Relaxed surfaces of Pb3Se2Cl2 (C2/m)

Miller indices refer to the conventional cell with roughly a = 14.5 Å, b = 4.4 Å, c = 7.9 Å, beta = 105.0°. A slab's termination, or an adsorbate's site, needn't be the most stable one. Unless it was free, the lattice is the bulk crystal's, which may come from another functional.

A (001) slab (4 Cl, 6 Pb and 4 Se atoms), relaxed in r2SCAN+rVV10:
14
Lattice="4.3439 0 0 -2.1719 7.1434 0 0 0 26.3719" pbc="T T F"
Cl 2.172 5.825 7.245
Pb 0 3.928 7.936
Se 2.172 2.018 8.923
Pb 0 0.05 9.757
Se 0 5.117 10.485
Pb 2.172 3.302 11.479
Cl 0 1.393 12.329
Cl 2.172 5.316 14.043
Pb 0 3.407 14.893
Se 2.172 1.592 15.887
Pb 2.172 6.659 16.615
Se 0 4.692 17.449
Pb 2.172 2.781 18.436
Cl 0 0.884 19.127

A (001) slab (6 Cl, 9 Pb and 6 Se atoms), relaxed in r2SCAN+rVV10 with the first 9 atoms held:
21
Lattice="4.3439 0 0 -2.1719 7.1434 0 0 0 33.2434" pbc="T T F"
Cl 0 1.36 12.29
Cl 2.172 5.349 14.082
Pb 0 3.425 14.867
Se 2.172 1.579 15.817
Pb 2.172 6.709 16.622
Se 0 4.696 17.426
Pb 2.172 2.85 18.377
Cl 0 0.926 19.162
Cl 2.172 4.915 20.953
Cl 2.172 5.799 7.225
Pb 0 3.916 7.93
Se 2.172 2.002 8.923
Pb 0 0.032 9.742
Se 0 5.099 10.48
Pb 2.172 3.281 11.477
Pb 0 2.995 21.766
Se 2.172 1.177 22.763
Pb 2.172 6.244 23.501
Se 0 4.273 24.32
Pb 2.172 2.359 25.313
Cl 0 0.476 26.019
